Relaxed structures: I4/mmm In(110) on I-43d Y2C3(110)

9 cells of In(110) on 2 of Y2C3(110), with [3-3-1] along [1-1-1]; the film is strained by +0.5% and −4.3% in the plane and +4.3% along its normal. The learned potential PET-MAD placed the film on the substrate, for up to three pairs of terminations. DFT then relaxed up to 6 Å on each side of the interface, with the rest of the substrate held and the rest of the film rigid, and the same atoms of each slab alone.

The interface (C48In45Y32), relaxed in r2SCAN+rVV10:
125
Lattice="7.1192 0 0 2.3731 13.4241 0 0 0 35.84" pbc="T T F"
C 6.915 6.051 6.579
C 4.542 12.763 6.579
Y 4.044 0.782 6.705
Y 1.671 7.494 6.705
C 5.891 5.475 7.029
C 3.518 12.187 7.029
C 6.334 0.905 7.559
C 3.961 7.617 7.559
C 6.561 2.155 7.684
C 4.188 8.867 7.684
C 3.088 2.617 7.765
C 7.835 9.329 7.765
Y 3.842 5.229 8.306
Y 8.588 11.941 8.306
Y 1.406 0.931 8.835
Y 7.326 4.308 8.796
C 1.629 6.524 8.84
Y 6.152 7.643 8.835
Y 4.953 11.02 8.796
C 6.375 13.236 8.84
C 2.651 3.109 8.89
C 7.397 9.821 8.89
Y 4.95 2.066 9.634
Y 2.577 8.778 9.634
C 2.087 6.022 10.001
C 6.833 12.734 10.001
C 5.675 5.675 10.145
C 3.301 12.387 10.145
C 5.076 4.46 10.28
C 2.703 11.172 10.28
C 7.423 2.459 10.574
C 5.05 9.171 10.574
Y 2.578 3.734 11.223
Y 7.324 10.446 11.223
C 0.958 1.819 11.533
C 5.704 8.531 11.533
Y 2.845 0 11.8
Y 6.404 0 11.8
Y 4.031 6.712 11.8
Y 7.591 6.712 11.8
C 4.538 1.825 12.056
C 2.165 8.537 12.056
Y 6.199 3.693 12.373
Y 3.816 10.41 12.387
C 3.729 2.286 13.026
C 8.446 8.976 13
C 1.3 4.579 13.123
C 6.024 11.305 13.109
C 6.948 12.263 13.247
C 2.204 5.563 13.252
C 5.717 6.063 13.5
C 3.325 12.767 13.508
Y 1.403 1.993 14.114
Y 6.158 8.697 14.112
C 4.989 6.585 14.518
C 2.545 13.328 14.457
Y 3.912 4.402 14.625
Y 4.989 1.019 14.727
Y 2.593 7.716 14.707
Y 8.596 11.061 14.658
C 6.176 3.168 15.048
C 3.804 9.874 14.985
Y 7.438 5.388 15.237
Y 5.024 12.098 15.223
C 7.143 2.954 15.993
C 7.968 8.998 15.995
C 4.709 9.638 15.975
C 2.592 1.087 16.071
C 7.411 7.802 16.11
C 2.58 5.487 16.427
C 3.485 1.979 16.463
C 7.341 12.316 16.487
Y 0.227 0.278 17.033
C 3.656 4.915 17.028
Y 4.979 6.973 17.017
C 8.386 11.666 17.052
Y 5.235 3.275 17.539
Y 2.831 9.989 17.525
Y 6.492 10.142 17.53
Y 1.81 3.373 17.554
In 1.792 7.012 18.072
In 4.243 0.352 18.266
In 4.536 12.031 19.279
In 6.934 5.377 19.409
In 3.917 5.459 19.814
In 4.826 8.653 19.926
In 8.652 12.112 19.855
In 7.223 2.109 20.006
In 8.033 9.003 20.206
In 3.466 2.438 20.361
In 1.831 0.333 21.782
In 6.4 11.148 21.846
In 1.664 4.468 21.874
In 3.259 10.547 21.858
In 5.364 0.763 22.027
In 2.792 7.401 22.018
In 5.628 4.096 22.079
In 6.402 7.377 22.251
In 1.617 0.865 24.628
In 5.836 2.357 24.628
In 2.936 3.848 24.628
In 7.155 5.34 24.628
In 4.254 6.831 24.628
In 8.473 8.323 24.628
In 5.573 9.815 24.628
In 2.672 11.306 24.628
In 6.891 12.798 24.628
In 6.625 0.113 27.017
In 3.724 1.604 27.017
In 0.824 3.096 27.017
In 5.043 4.587 27.017
In 2.143 6.079 27.017
In 6.361 7.57 27.017
In 3.461 9.062 27.017
In 7.68 10.553 27.017
In 4.779 12.045 27.017
In 1.616 0.863 29.427
In 5.835 2.354 29.427
In 2.934 3.846 29.427
In 7.153 5.338 29.427
In 4.253 6.829 29.427
In 8.471 8.321 29.427
In 5.571 9.812 29.427
In 2.671 11.304 29.427
In 6.889 12.795 29.427

The strained slab of I4/mmm In(110) alone (In45), relaxed in r2SCAN+rVV10:
45
Lattice="7.1192 0 0 2.3731 13.4241 0 0 0 23.04" pbc="T T F"
In 1.384 0.93 6.554
In 5.603 2.422 6.554
In 2.702 3.913 6.554
In 6.921 5.405 6.554
In 4.021 6.896 6.554
In 8.239 8.388 6.554
In 5.339 9.879 6.554
In 2.438 11.371 6.554
In 6.657 12.863 6.554
In 6.395 0.182 9.015
In 3.494 1.674 9.015
In 0.594 3.165 9.015
In 4.813 4.657 9.015
In 1.912 6.148 9.015
In 6.131 7.64 9.015
In 3.231 9.132 9.015
In 7.449 10.623 9.015
In 4.549 12.115 9.015
In 1.388 0.927 11.519
In 5.606 2.419 11.519
In 2.706 3.911 11.519
In 6.925 5.402 11.519
In 4.024 6.894 11.519
In 8.243 8.385 11.519
In 5.343 9.877 11.519
In 2.442 11.368 11.519
In 6.661 12.86 11.519
In 6.395 0.175 13.907
In 3.495 1.666 13.907
In 0.594 3.158 13.907
In 4.813 4.649 13.907
In 1.913 6.141 13.907
In 6.131 7.633 13.907
In 3.231 9.124 13.907
In 7.45 10.616 13.907
In 4.549 12.107 13.907
In 1.386 0.925 16.317
In 5.605 2.417 16.317
In 2.704 3.908 16.317
In 6.923 5.4 16.317
In 4.023 6.891 16.317
In 8.242 8.383 16.317
In 5.341 9.875 16.317
In 2.441 11.366 16.317
In 6.66 12.858 16.317

The interface (C48In45Y32), relaxed in r2SCAN+rVV10:
125
Lattice="7.1192 0 0 2.3731 13.4241 0 0 0 36" pbc="T T F"
Y 1.27 3.128 6.55
Y 6.016 9.84 6.55
C 7.146 5.132 6.76
C 4.773 11.844 6.76
Y 3.93 0.51 7.19
Y 1.557 7.222 7.19
C 6.474 6.01 7.403
C 4.101 12.722 7.403
C 6.639 2.093 7.755
C 4.266 8.805 7.755
C 6.296 0.867 7.975
C 3.136 2.485 8.022
C 3.923 7.579 7.975
C 7.882 9.197 8.022
C 2.327 3.308 8.737
Y 3.783 5.298 8.747
C 7.074 10.02 8.737
Y 8.529 12.01 8.747
Y 1.377 0.954 9.279
Y 7.372 4.392 9.306
Y 6.123 7.666 9.279
Y 4.999 11.104 9.306
C 1.558 6.521 9.438
C 6.305 13.233 9.438
Y 4.985 2.061 9.922
Y 2.612 8.773 9.922
C 2.133 5.933 10.505
C 6.879 12.645 10.505
C 5.616 5.639 10.574
C 3.243 12.352 10.574
C 4.994 4.436 10.666
C 2.621 11.148 10.666
C 7.34 2.373 10.97
C 4.966 9.085 10.97
Y 2.583 3.715 11.616
Y 7.329 10.427 11.616
C 0.978 1.825 11.917
C 5.724 8.537 11.917
Y 2.845 0 12.172
Y 6.404 0 12.172
Y 4.031 6.712 12.172
Y 7.591 6.712 12.172
C 4.476 1.841 12.364
C 2.166 8.524 12.391
Y 6.161 3.694 12.72
Y 3.774 10.401 12.712
C 8.538 9.116 13.331
C 3.895 2.506 13.369
C 2.061 5.62 13.749
C 6.792 12.313 13.71
C 1.444 4.418 13.76
C 6.183 11.113 13.762
C 5.727 5.976 13.856
C 3.323 12.633 13.864
Y 6.103 8.741 14.431
Y 1.347 2.057 14.49
C 2.514 13.372 14.622
C 5.104 6.457 14.928
Y 3.807 4.347 15.021
Y 2.54 7.701 15.008
Y 8.527 11.07 15.012
Y 4.999 0.989 15.067
C 3.635 9.969 15.462
C 6.097 3.278 15.555
Y 7.39 5.382 15.75
Y 4.974 12.048 15.678
C 2.671 0.966 16.316
C 7.803 9.021 16.343
C 4.261 9.137 16.279
C 6.683 2.438 16.394
C 7.426 7.796 16.423
C 3.175 2.126 16.57
C 2.73 6.015 16.77
C 7.64 12.758 16.822
Y 5.006 7.196 17.333
C 3.346 5.069 17.406
C 8.339 11.856 17.42
Y 0.383 0.534 17.526
Y 2.509 9.913 17.943
Y 4.861 3.286 18.007
In 1.536 3.425 18.72
In 4.75 11.89 19.066
In 6.733 5.539 19.433
In 2.561 6.697 19.516
In 7.259 8.501 19.768
In 7.543 11.661 19.804
In 3.06 1.202 20.114
In 4.439 9.02 20.307
In 6.159 1.504 20.356
In 2.69 4.346 21.49
In 2.946 12.242 21.468
In 5.733 4.066 21.878
In 1.785 9.479 22.231
In 7.665 6.468 22.316
In 1.218 1.749 22.452
In 4.288 6.972 22.533
In 5.737 10.615 22.48
In 4.668 0.064 22.592
In 6.869 0.474 24.876
In 3.969 1.965 24.876
In 1.068 3.457 24.876
In 5.287 4.949 24.876
In 2.386 6.44 24.876
In 6.605 7.932 24.876
In 3.705 9.423 24.876
In 7.924 10.915 24.876
In 5.023 12.406 24.876
In 1.857 1.213 27.265
In 6.076 2.704 27.265
In 3.175 4.196 27.265
In 7.394 5.688 27.265
In 4.494 7.179 27.265
In 1.593 8.671 27.265
In 5.812 10.162 27.265
In 2.912 11.654 27.265
In 7.13 13.145 27.265
In 6.867 0.472 29.675
In 3.967 1.963 29.675
In 1.067 3.455 29.675
In 5.285 4.946 29.675
In 2.385 6.438 29.675
In 6.604 7.929 29.675
In 3.703 9.421 29.675
In 7.922 10.913 29.675
In 5.022 12.404 29.675

The interface (C48In45Y32), relaxed in r2SCAN+rVV10:
125
Lattice="7.1192 0 0 2.3731 13.4241 0 0 0 35.84" pbc="T T F"
Y 1.34 1.01 6.725
Y 7.202 4.449 6.654
Y 6.086 7.722 6.725
Y 4.829 11.161 6.654
C 8.184 6.694 7.017
C 5.811 13.406 7.017
Y 4.994 1.957 7.333
Y 2.621 8.669 7.333
C 5.291 5.644 7.535
C 2.918 12.356 7.535
C 1.925 5.902 7.62
C 6.671 12.614 7.62
C 4.891 4.399 7.731
C 2.517 11.111 7.731
C 7.495 2.728 8.132
C 5.122 9.44 8.132
Y 2.566 3.736 8.891
Y 7.312 10.448 8.891
C 0.853 1.822 9.066
C 5.599 8.534 9.066
Y 2.843 0.106 9.523
Y 4.049 6.638 9.47
Y 7.589 6.818 9.523
Y 8.796 13.35 9.47
C 4.508 1.893 9.586
C 2.135 8.605 9.586
Y 6.174 3.665 10.036
Y 3.801 10.377 10.036
C 3.726 2.292 10.631
C 8.472 9.004 10.631
C 2.184 5.555 10.805
C 6.93 12.267 10.805
C 1.444 4.449 10.959
C 6.19 11.162 10.959
C 5.732 6.011 11.109
C 3.359 12.723 11.109
Y 1.425 2.015 11.736
Y 6.171 8.727 11.736
C 4.955 6.565 12.064
C 2.582 13.277 12.064
Y 4.96 1.042 12.335
Y 3.782 4.366 12.305
Y 8.528 11.068 12.309
Y 2.6 7.74 12.353
C 3.784 9.883 12.512
C 6.142 3.192 12.563
Y 7.362 5.359 12.901
Y 4.975 12.052 12.909
C 7.013 2.798 13.501
C 4.492 9.439 13.541
C 2.46 1.249 13.946
C 3.392 2.206 13.926
C 8.129 8.901 13.885
C 7.179 7.974 13.959
C 2.578 5.713 14.083
C 7.241 12.443 14.065
Y 0.277 0.282 14.561
Y 4.968 7.019 14.569
C 8.156 11.818 14.772
Y 5.249 3.329 15.133
C 3.172 5.301 15.203
C 6.789 5.252 15.246
Y 1.584 3.333 15.325
Y 2.762 10.101 15.317
Y 6.337 10.069 15.32
C 4.43 11.929 15.291
Y 3.706 0.357 15.897
Y 1.332 7.046 15.95
C 6.097 5.453 16.35
C 5.878 1.19 16.396
C 3.809 12.26 16.413
C 6.952 1.908 16.549
C 3.584 7.913 16.566
C 4.67 8.613 16.578
C 3.729 2.942 16.941
C 8.028 9.221 17.02
C 2.767 2.356 17.522
Y 3.994 5.398 17.512
C 8.356 10.382 17.46
Y 9.013 12.652 17.793
In 7.296 5.25 18.473
In 5.062 11.784 18.507
In 0.802 2.361 18.622
In 6.025 8.959 18.569
In 4.276 0.794 19.43
In 2.147 7.365 19.491
In 2.596 10.322 19.862
In 5.383 3.521 20.237
In 5.094 6.723 20.359
In 1.094 0.232 20.583
In 8.066 12.331 21.622
In 3.069 4.751 21.69
In 7.23 9.266 21.673
In 7.57 6.154 21.822
In 4.909 11.48 22.013
In 7.56 2.805 22.136
In 3.556 1.497 22.229
In 3.568 8.597 22.209
In 1.534 0.563 24.503
In 5.753 2.054 24.503
In 2.853 3.546 24.503
In 7.071 5.037 24.503
In 4.171 6.529 24.503
In 8.39 8.02 24.503
In 5.489 9.512 24.503
In 2.589 11.004 24.503
In 6.808 12.495 24.503
In 3.641 1.302 26.892
In 0.741 2.793 26.892
In 4.96 4.285 26.892
In 2.059 5.776 26.892
In 6.278 7.268 26.892
In 3.377 8.759 26.892
In 7.596 10.251 26.892
In 4.696 11.742 26.892
In 8.915 13.234 26.892
In 1.532 0.56 29.302
In 5.751 2.052 29.302
In 2.851 3.543 29.302
In 7.07 5.035 29.302
In 4.169 6.527 29.302
In 8.388 8.018 29.302
In 5.488 9.51 29.302
In 2.587 11.001 29.302
In 6.806 12.493 29.302
